Relaxed structures: Pm-3m KMgF3(110) on F-43m LiZnN(110)

3 cells of KMgF3(110) on 4 of LiZnN(110), with [1-11] along [1-10]; the film is strained by +0.4% and +0.4% in the plane and −0.2% along its normal. The learned potential PET-MAD placed the film on the substrate, for up to three pairs of terminations. DFT then relaxed up to 6 Å on each side of the interface, with the rest of the substrate held and the rest of the film rigid, and the same atoms of each slab alone.

The interface (63 F, 21 K, 52 Li, 21 Mg, 52 N and 52 Zn atoms), relaxed in r2SCAN+rVV10:
261
Lattice="6.8727 0 0 0 9.7195 0 0 0 56" pbc="T T F"
Li 3.433 0.002 7.203
Li 6.87 0.002 7.203
Li 3.433 4.862 7.203
Li 6.87 4.862 7.203
N 1.721 3.62 7.56
N 5.157 3.62 7.56
N 1.721 8.48 7.56
N 5.157 8.48 7.56
Zn 0 2.649 7.718
Zn 3.437 2.649 7.718
Zn 0 7.509 7.718
Zn 3.437 7.509 7.718
N 0 1.208 9.183
N 3.437 1.208 9.183
Zn 1.717 4.84 9.159
Zn 5.153 4.84 9.159
N 0 6.067 9.183
N 3.437 6.067 9.183
Zn 1.717 9.7 9.159
Zn 5.153 9.7 9.159
Li 1.719 2.38 9.297
Li 5.155 2.38 9.297
Li 1.719 7.239 9.297
Li 5.155 7.239 9.297
Li 0 0.005 10.916
Li 3.436 0.005 10.916
N 1.719 3.646 10.946
N 5.155 3.646 10.946
Li 0 4.864 10.916
Li 3.436 4.864 10.916
N 1.719 8.505 10.946
N 5.155 8.505 10.946
Zn 0.001 2.446 10.956
Zn 3.437 2.446 10.956
Zn 0.001 7.306 10.956
Zn 3.437 7.306 10.956
Zn 1.718 0 12.642
Zn 5.154 0 12.642
N 0 1.215 12.642
N 3.436 1.215 12.642
Li 1.718 2.43 12.642
Li 5.154 2.43 12.642
Zn 1.718 4.86 12.642
Zn 5.154 4.86 12.642
N 0 6.075 12.642
N 3.436 6.075 12.642
Li 1.718 7.29 12.642
Li 5.154 7.29 12.642
Li 0 0 14.36
Li 3.436 0 14.36
Zn 0 2.43 14.36
Zn 3.436 2.43 14.36
N 1.718 3.645 14.36
N 5.154 3.645 14.36
Li 0 4.86 14.36
Li 3.436 4.86 14.36
Zn 0 7.29 14.36
Zn 3.436 7.29 14.36
N 1.718 8.505 14.36
N 5.154 8.505 14.36
Zn 1.718 0 16.078
Zn 5.154 0 16.078
N 0 1.215 16.078
N 3.436 1.215 16.078
Li 1.718 2.43 16.078
Li 5.154 2.43 16.078
Zn 1.718 4.86 16.078
Zn 5.154 4.86 16.078
N 0 6.075 16.078
N 3.436 6.075 16.078
Li 1.718 7.29 16.078
Li 5.154 7.29 16.078
Li 0 0 17.797
Li 3.436 0 17.797
Zn 0 2.43 17.797
Zn 3.436 2.43 17.797
N 1.718 3.645 17.797
N 5.154 3.645 17.797
Li 0 4.86 17.797
Li 3.436 4.86 17.797
Zn 0 7.29 17.797
Zn 3.436 7.29 17.797
N 1.718 8.505 17.797
N 5.154 8.505 17.797
Zn 1.718 0 19.515
Zn 5.154 0 19.515
N 0 1.215 19.515
N 3.436 1.215 19.515
Li 1.718 2.43 19.515
Li 5.154 2.43 19.515
Zn 1.718 4.86 19.515
Zn 5.154 4.86 19.515
N 0 6.075 19.515
N 3.436 6.075 19.515
Li 1.718 7.29 19.515
Li 5.154 7.29 19.515
Li 0 0 21.233
Li 3.436 0 21.233
Zn 0 2.43 21.233
Zn 3.436 2.43 21.233
N 1.718 3.645 21.233
N 5.154 3.645 21.233
Li 0 4.86 21.233
Li 3.436 4.86 21.233
Zn 0 7.29 21.233
Zn 3.436 7.29 21.233
N 1.718 8.505 21.233
N 5.154 8.505 21.233
Zn 1.718 0 22.951
Zn 5.154 0 22.951
N 0 1.215 22.951
N 3.436 1.215 22.951
Li 1.718 2.43 22.951
Li 5.154 2.43 22.951
Zn 1.718 4.86 22.951
Zn 5.154 4.86 22.951
N 0 6.075 22.951
N 3.436 6.075 22.951
Li 1.718 7.29 22.951
Li 5.154 7.29 22.951
Zn 0.008 2.457 24.637
Zn 3.443 2.456 24.622
N 1.725 3.644 24.621
Zn 3.423 7.304 24.646
Zn 6.862 7.316 24.645
N 1.707 8.503 24.648
Li 3.452 0.016 24.695
Li 6.83 0.032 24.674
N 5.162 3.648 24.696
Li 3.516 4.883 24.717
Li 6.831 4.883 24.699
N 5.149 8.507 24.674
Li 1.774 2.393 26.289
Li 5.144 2.351 26.275
Zn 1.747 4.854 26.34
Li 1.689 7.244 26.337
Li 5.107 7.227 26.304
N 3.439 1.191 26.386
N 6.854 1.232 26.376
N 3.455 6.085 26.397
N 6.867 6.099 26.433
Zn 1.665 9.702 26.373
Zn 5.143 9.69 26.487
Zn 5.225 4.855 26.604
Zn 0.043 2.779 27.768
Zn 3.47 2.576 27.919
N 1.798 3.646 27.922
Zn 3.371 7.471 27.941
Zn 6.791 7.621 27.883
N 1.644 8.482 28.033
Li 3.264 0.043 28.197
Li 3.364 4.89 28.206
N 5.07 8.51 28.192
Li 0.072 0.303 28.295
N 5.162 3.641 28.303
Li 0.474 5.032 28.464
F 2.95 1.068 29.587
F 0.139 1.768 29.556
F 2.979 5.944 29.576
Mg 5.932 3.206 30.412
F 0.396 5.162 30.377
K 5.087 6.633 30.74
K 2.533 3.321 30.762
Mg 1.734 6.597 30.84
Mg 3.893 0.13 30.94
F 2.82 8.208 31.01
K 0.632 9.707 31.025
F 4.946 1.711 31.091
F 5.001 4.243 31.939
F 0.449 7.339 32.126
F 5.134 8.947 32.141
F 0.465 2.591 32.191
F 2.742 0.83 32.348
F 2.649 5.697 32.267
K 0.425 4.896 33.545
Mg 3.91 4.917 33.545
Mg 1.586 1.729 33.623
K 5.061 1.728 33.629
F 2.786 3.304 33.616
F 5.042 6.546 33.568
Mg 6.191 8.156 33.603
F 0.446 0.07 33.654
K 2.763 8.161 33.68
F 5.074 4.119 34.944
F 2.725 0.898 35.045
F 0.459 2.516 35.017
F 2.778 5.736 35.008
F 0.464 7.342 34.98
F 5.026 8.968 34.987
K 0.458 0.072 36.401
Mg 3.895 0.072 36.401
F 5.04 1.692 36.401
K 2.749 3.312 36.401
Mg 6.186 3.312 36.401
F 0.458 4.932 36.401
Mg 1.604 6.552 36.401
K 5.04 6.552 36.401
F 2.749 8.172 36.401
F 2.749 0.882 37.795
F 0.458 2.502 37.795
F 5.04 4.122 37.795
F 2.749 5.742 37.795
F 0.458 7.362 37.795
F 5.04 8.982 37.795
F 0.458 0.072 39.189
Mg 1.604 1.692 39.189
K 5.04 1.692 39.189
F 2.749 3.312 39.189
K 0.458 4.932 39.189
Mg 3.895 4.932 39.189
F 5.04 6.552 39.189
K 2.749 8.172 39.189
Mg 6.186 8.172 39.189
F 2.749 0.882 40.583
F 0.458 2.502 40.583
F 5.04 4.122 40.583
F 2.749 5.742 40.583
F 0.458 7.362 40.583
F 5.04 8.982 40.583
K 0.458 0.072 41.977
Mg 3.895 0.072 41.977
F 5.04 1.692 41.977
K 2.749 3.312 41.977
Mg 6.186 3.312 41.977
F 0.458 4.932 41.977
Mg 1.604 6.552 41.977
K 5.04 6.552 41.977
F 2.749 8.172 41.977
F 2.749 0.882 43.371
F 0.458 2.502 43.371
F 5.04 4.122 43.371
F 2.749 5.742 43.371
F 0.458 7.362 43.371
F 5.04 8.982 43.371
K 5.014 1.709 44.744
K 0.432 4.949 44.744
K 2.723 8.189 44.744
F 0.468 0.066 44.772
Mg 1.599 1.697 44.784
F 2.759 3.306 44.772
Mg 3.889 4.937 44.784
F 5.05 6.546 44.772
Mg 6.18 8.177 44.784
F 0.377 2.559 46.045
F 2.668 5.799 46.045
F 4.959 9.039 46.045
F 2.644 0.958 46.318
F 4.935 4.198 46.318
F 0.353 7.438 46.318
Mg 3.937 0.045 47.488
Mg 6.227 3.284 47.488
Mg 1.646 6.524 47.488
F 4.859 1.822 47.595
F 0.278 5.062 47.595
F 2.568 8.302 47.595
K 0.346 0.155 47.784
K 2.637 3.395 47.784
K 4.928 6.635 47.784
F 0.449 2.51 48.785
F 2.74 5.75 48.785
F 5.031 8.99 48.785

The strained slab of Pm-3m KMgF3(110) alone (63 F, 21 K and 21 Mg atoms), relaxed in r2SCAN+rVV10:
105
Lattice="6.8727 0 0 0 9.7195 0 0 0 33.6" pbc="T T F"
F 0.455 2.49 7.23
F 2.745 5.731 7.229
F 5.036 8.972 7.228
K 0.329 0.15 8.206
K 2.619 3.391 8.207
K 4.912 6.63 8.194
F 4.844 1.818 8.394
F 0.263 5.056 8.393
F 2.554 8.296 8.394
Mg 3.918 0.042 8.491
Mg 6.209 3.281 8.492
Mg 1.628 6.521 8.492
F 2.613 0.965 9.644
F 4.904 4.205 9.644
F 0.321 7.444 9.643
F 0.335 2.575 9.965
F 2.625 5.814 9.964
F 4.918 9.056 9.963
F 0.446 0.067 11.203
Mg 1.579 1.696 11.194
K 4.999 1.708 11.239
F 2.737 3.307 11.203
K 0.417 4.948 11.238
Mg 3.869 4.936 11.194
F 5.027 6.547 11.203
K 2.709 8.187 11.238
Mg 6.16 8.176 11.193
F 2.758 0.862 12.563
F 5.049 4.102 12.563
F 0.467 7.342 12.562
F 0.471 2.48 12.654
F 2.762 5.72 12.654
F 5.052 8.96 12.653
K 0.442 0.07 14.009
Mg 3.878 0.07 14.009
F 5.023 1.69 14.009
K 2.732 3.31 14.009
Mg 6.169 3.31 14.009
F 0.442 4.93 14.009
Mg 1.587 6.55 14.009
K 5.023 6.55 14.009
F 2.732 8.17 14.009
F 2.732 0.88 15.404
F 0.442 2.5 15.404
F 5.023 4.12 15.404
F 2.732 5.74 15.404
F 0.442 7.36 15.404
F 5.023 8.98 15.404
F 0.442 0.07 16.798
Mg 1.587 1.69 16.798
K 5.023 1.69 16.798
F 2.732 3.31 16.798
K 0.442 4.93 16.798
Mg 3.878 4.93 16.798
F 5.023 6.55 16.798
K 2.732 8.17 16.798
Mg 6.169 8.17 16.798
F 2.732 0.88 18.192
F 0.442 2.5 18.192
F 5.023 4.12 18.192
F 2.732 5.74 18.192
F 0.442 7.36 18.192
F 5.023 8.98 18.192
K 0.442 0.07 19.586
Mg 3.878 0.07 19.586
F 5.023 1.69 19.586
K 2.732 3.31 19.586
Mg 6.169 3.31 19.586
F 0.442 4.93 19.586
Mg 1.587 6.55 19.586
K 5.023 6.55 19.586
F 2.732 8.17 19.586
F 2.732 0.88 20.98
F 0.442 2.5 20.98
F 5.023 4.12 20.98
F 2.732 5.74 20.98
F 0.442 7.36 20.98
F 5.023 8.98 20.98
F 0.451 0.064 22.38
Mg 1.582 1.695 22.393
K 4.997 1.708 22.352
F 2.742 3.304 22.38
K 0.415 4.947 22.352
Mg 3.872 4.935 22.393
F 5.033 6.544 22.38
K 2.706 8.187 22.352
Mg 6.163 8.175 22.393
F 0.36 2.557 23.653
F 2.651 5.797 23.653
F 4.942 9.037 23.653
F 2.627 0.957 23.927
F 4.918 4.196 23.927
F 0.336 7.436 23.927
Mg 3.92 0.043 25.097
Mg 6.21 3.283 25.097
Mg 1.629 6.522 25.097
F 4.843 1.821 25.203
F 0.261 5.06 25.203
F 2.552 8.3 25.203
K 0.329 0.154 25.392
K 2.62 3.393 25.392
K 4.911 6.633 25.392
F 0.432 2.508 26.393
F 2.723 5.748 26.393
F 5.014 8.988 26.393
